Relaxed structures from a DFT study of interstitial O in amorphous In-Ga-Zn oxide (In:Ga:Zn = 1:3:2)

They can include metastable forms and reference structures, such as a clean host or a free molecule. Learned potentials proposed many of the starting structures, and made any amorphous part.

A periodic cell (Ga36In12O97Zn24, charge -2), relaxed in r2SCAN:
169
Lattice="12.8947 0 0 0 12.8947 0 0 0 12.8947" pbc="T T T"
O 6.628 10.129 0.15
O 11.627 0.087 0.198
O 9.42 10.57 0.18
Ga 10.645 4.425 0.285
O 9.626 2.853 0.352
O 6.274 6.952 0.416
O 11.31 8.314 0.381
O 3.283 7.41 0.53
O 6.266 12.754 0.647
Zn 3.533 3.199 0.679
Ga 0.705 4.856 0.735
O 6.947 2.966 0.784
O 12.245 3.596 0.85
In 5.097 8.563 0.957
O 4.147 10.428 1.145
O 0.934 9.722 1.181
Zn 2.315 11.188 1.162
O 0.358 6.543 1.316
In 6.656 5.056 1.371
Ga 7.583 11.489 1.4
Ga 6.152 1.446 1.524
O 2.177 4.24 1.606
Zn 1.806 7.885 1.647
Ga 9.896 9.478 1.643
O 8.955 12.863 1.557
O 10.452 5.582 1.675
Ga 10.729 12.395 1.734
O 0.858 1.478 1.949
Ga 11.573 7.121 1.929
Zn 8.908 1.908 2.091
O 4.467 2.042 2.082
O 11.194 10.702 2.293
O 8.212 9.954 2.395
O 4.994 4.729 2.691
O 10.125 8.024 2.744
In 12.133 2.516 2.82
Zn 4.636 11.499 2.836
O 2.879 12.263 2.761
Zn 2.439 1.217 3.001
O 7.813 5.452 3.05
O 4.88 7.909 2.989
O 7.209 1.529 3.061
O 11.191 0.558 3.178
Ga 9.577 4.994 3.234
In 12.89 9.84 3.213
O 6.485 11.653 3.168
O 10.004 3.127 3.3
Ga 1.82 4.358 3.386
O 12.558 7.755 3.514
O 1.966 8.815 3.463
Ga 4.618 3.136 3.614
Ga 4.36 6.251 3.555
O 0.017 4.32 3.683
O 2.509 6.027 3.712
O 2.787 2.951 4.058
Ga 7.612 10.287 4.097
O 0.669 11.611 4.115
Zn 3.809 8.934 4.26
Ga 7.271 0.303 4.439
Ga 12.349 0.041 4.526
O 10.578 5.8 4.554
Ga 1.453 7.36 4.582
O 8.561 11.836 4.62
O 0.071 1.725 4.701
O 4.005 10.77 4.677
In 10.783 7.884 4.843
Zn 7.051 5.692 4.853
Ga 2.384 11.654 4.865
O 5.448 2.539 5.079
O 11.692 9.766 5.148
O 5.13 5.892 5.194
O 9.029 9.187 5.241
Zn 9.468 2.781 5.302
Ga 12.165 4.92 5.311
O 2.69 0.481 5.446
O 6.525 9.569 5.506
O 8.281 4.332 5.555
O 0.312 6.503 5.73
O 3.054 7.81 5.681
O 8.095 1.46 5.812
In 10.026 11 5.755
O 6.022 12.645 5.797
O 11.686 12.246 6.127
In 1.389 2.147 6.211
Zn 6.9 3.161 6.21
O 10.815 3.86 6.245
Zn 5.255 10.865 6.206
In 4.434 1.189 6.356
O 7.722 6.727 6.371
Ga 7.752 8.508 6.44
Zn 12.827 10.463 6.524
O 1.795 10.689 6.484
O 0.413 4.028 6.627
Ga 4.149 6.655 6.607
Zn 9.445 5.617 6.665
O 10.702 7.218 6.914
O 3.147 2.648 7.085
Zn 1.103 5.736 7.366
In 7.359 0.206 7.481
O 3.02 5.513 7.5
O 9.264 11.805 7.572
O 0.011 1.575 7.733
Ga 11.775 3.096 7.663
Zn 11.207 0.166 7.833
O 6.484 3.893 7.932
O 5.366 7.086 7.921
O 4.298 10.848 7.887
Ga 2.63 10.084 8.006
O 5.468 1.138 8.102
O 10.347 1.854 8.14
O 8.354 8.912 8.174
O 12.371 9.544 8.212
Zn 6.819 5.76 8.264
Ga 11.824 7.717 8.28
Ga 3.145 3.928 8.353
O 2.912 8.407 8.64
O 6.818 11.379 8.699
O 8.759 5.931 8.827
O 0.343 6.683 8.826
Ga 8.491 10.665 8.808
O 7.728 1.396 9.114
Ga 6.199 2.504 9.134
O 11.63 4.255 9.074
Ga 8.999 7.674 9.423
O 12.003 12.295 9.442
O 1.722 3.561 9.455
Ga 4.515 7.697 9.466
Ga 5.281 10.712 9.464
Zn 0.33 1.02 9.582
Ga 12.796 10.649 9.643
O 1.761 10.752 9.588
Ga 9.38 1.782 9.671
O 4.361 3.393 9.673
O 2.191 0.638 9.837
O 10.777 7.704 9.819
Zn 10.015 4.9 9.894
Zn 1.66 7.597 9.932
O 5.463 9.06 10.206
O 6.09 5.968 10.357
O 9.157 10.502 10.438
Zn 2.843 2.307 10.54
O 3.36 6.635 10.489
In 0.135 4.212 10.574
O 9.272 3.313 10.683
Ga 2.603 12.021 10.732
O 4.416 11.653 10.844
Ga 5.254 4.43 10.934
O 9.785 0.639 11.037
O 6.498 3.053 10.96
O 8.261 7.869 11.112
O 12.66 2.109 11.242
O 0.536 7.992 11.448
O 12.184 10.462 11.373
Zn 11.617 7.195 11.507
In 10.507 11.688 11.538
O 11.238 5.263 11.624
Ga 7.165 6.582 11.732
Zn 8.091 9.663 11.865
O 1.444 5.13 11.967
Ga 8.007 3.299 12.078
Zn 10.904 1.738 12.16
Ga 3.087 6.064 12.198
O 2.684 2.022 12.386
O 1.813 12.076 12.404
O 4.378 4.697 12.524
O 8.018 5.125 12.543
Ga 12.822 9.276 12.606
Zn 5.186 11.415 12.586
In 0.877 1.048 12.829

A periodic cell (Ga36In12O97Zn24, charge -2), relaxed in HSE06:
169
Lattice="12.8947 0 0 0 12.8947 0 0 0 12.8947" pbc="T T T"
O 11.615 0.07 0.206
O 6.617 10.107 0.171
O 9.41 10.554 0.193
O 9.649 2.86 0.336
Ga 10.662 4.428 0.286
O 6.267 6.939 0.427
O 11.313 8.318 0.381
O 3.284 7.417 0.512
O 6.287 12.75 0.644
Zn 3.531 3.192 0.678
Ga 0.711 4.87 0.736
O 6.994 2.964 0.795
O 12.255 3.612 0.86
In 5.091 8.552 0.967
O 0.921 9.729 1.181
O 4.146 10.421 1.155
Zn 2.315 11.189 1.173
O 0.357 6.546 1.325
In 6.689 5.057 1.386
Ga 7.577 11.491 1.419
Ga 6.177 1.445 1.512
O 2.173 4.238 1.601
Zn 1.802 7.893 1.626
O 8.961 12.858 1.563
O 10.459 5.59 1.667
Ga 9.888 9.489 1.667
Ga 10.732 12.398 1.749
O 0.837 1.474 1.926
Ga 11.571 7.134 1.922
O 4.509 2.055 2.048
Zn 8.908 1.919 2.079
O 11.195 10.705 2.304
O 8.21 9.966 2.413
O 5.024 4.728 2.69
O 10.119 8.025 2.742
In 12.139 2.514 2.813
Zn 4.625 11.495 2.846
O 2.87 12.272 2.775
O 4.869 7.898 2.985
Zn 2.349 1.198 3.076
O 7.217 1.521 3.059
O 7.838 5.453 3.052
O 11.205 0.566 3.184
Ga 9.6 5.002 3.226
In 12.888 9.832 3.214
O 6.48 11.659 3.173
O 10.014 3.134 3.293
Ga 1.83 4.342 3.38
O 12.543 7.767 3.51
O 1.955 8.792 3.457
Ga 4.634 3.12 3.583
Ga 4.367 6.237 3.553
O 0.03 4.289 3.693
O 2.521 6.004 3.709
O 2.809 2.941 4.03
Ga 7.607 10.306 4.109
O 0.674 11.588 4.124
Zn 3.795 8.919 4.258
Ga 7.273 0.313 4.446
Ga 12.361 0.028 4.519
O 10.59 5.804 4.55
Ga 1.463 7.338 4.569
O 8.559 11.846 4.627
O 0.17 1.68 4.65
O 3.993 10.754 4.68
In 10.781 7.891 4.835
Zn 7.068 5.713 4.852
Ga 2.384 11.649 4.886
O 5.444 2.547 5.07
O 11.681 9.772 5.149
O 5.14 5.894 5.188
O 9.037 9.201 5.243
Zn 9.456 2.802 5.299
Ga 12.168 4.912 5.306
O 2.698 0.471 5.466
O 6.54 9.587 5.519
O 8.275 4.342 5.574
O 0.321 6.483 5.703
O 3.054 7.779 5.669
O 8.089 1.465 5.82
In 10.022 11.007 5.751
O 6.019 12.656 5.794
O 11.671 12.256 6.109
In 1.379 2.139 6.233
Zn 6.892 3.166 6.216
O 10.825 3.854 6.238
Zn 5.252 10.875 6.202
In 4.437 1.208 6.344
O 7.728 6.754 6.363
Ga 7.769 8.526 6.444
Zn 12.815 10.463 6.528
O 1.784 10.697 6.496
O 0.41 4.019 6.626
Ga 4.151 6.631 6.6
Zn 9.431 5.642 6.671
O 10.71 7.23 6.898
O 3.136 2.639 7.086
Zn 1.101 5.739 7.354
In 7.351 0.208 7.475
O 3.017 5.494 7.491
O 9.258 11.798 7.565
O 0.002 1.583 7.726
Ga 11.77 3.104 7.668
Zn 11.197 0.171 7.823
O 6.496 3.885 7.949
O 5.346 7.061 7.93
O 4.289 10.862 7.887
Ga 2.622 10.111 8.017
O 5.478 1.154 8.079
O 10.348 1.861 8.152
O 8.361 8.921 8.182
O 12.357 9.559 8.22
Zn 6.807 5.747 8.311
Ga 11.81 7.736 8.277
Ga 3.141 3.918 8.354
O 2.895 8.429 8.626
O 6.814 11.384 8.685
O 8.764 5.936 8.829
O 0.338 6.715 8.791
Ga 8.485 10.674 8.812
O 7.726 1.375 9.117
Ga 6.208 2.494 9.138
O 11.65 4.246 9.091
Ga 4.484 7.726 9.44
Ga 8.99 7.676 9.43
O 12.025 12.301 9.407
O 1.728 3.559 9.468
Ga 5.278 10.729 9.456
Zn 0.341 1.005 9.57
Ga 12.785 10.659 9.649
O 1.752 10.755 9.601
Ga 9.374 1.771 9.673
O 4.366 3.386 9.666
O 2.198 0.627 9.844
O 10.767 7.709 9.815
Zn 10.025 4.89 9.894
Zn 1.645 7.604 9.921
O 5.451 9.072 10.172
O 6.102 5.936 10.374
Zn 2.859 2.293 10.534
O 3.353 6.669 10.484
O 9.122 10.529 10.453
In 0.142 4.176 10.594
O 9.254 3.308 10.668
Ga 2.605 12.015 10.741
Ga 5.255 4.409 10.937
O 4.417 11.649 10.85
O 9.809 0.627 11.024
O 6.493 3.032 10.972
O 8.24 7.864 11.11
O 12.673 2.095 11.254
O 0.522 8.024 11.437
O 12.161 10.483 11.375
Zn 11.622 7.195 11.5
O 11.248 5.258 11.625
In 10.474 11.676 11.573
Ga 7.155 6.576 11.743
Zn 8.08 9.653 11.879
O 1.428 5.15 11.962
Ga 8.012 3.306 12.073
Zn 10.912 1.717 12.165
Ga 3.087 6.071 12.179
O 2.68 2.024 12.378
O 1.818 12.081 12.41
O 4.35 4.692 12.496
O 8.012 5.125 12.549
Ga 12.806 9.292 12.605
Zn 5.193 11.407 12.598
In 0.894 1.046 12.822
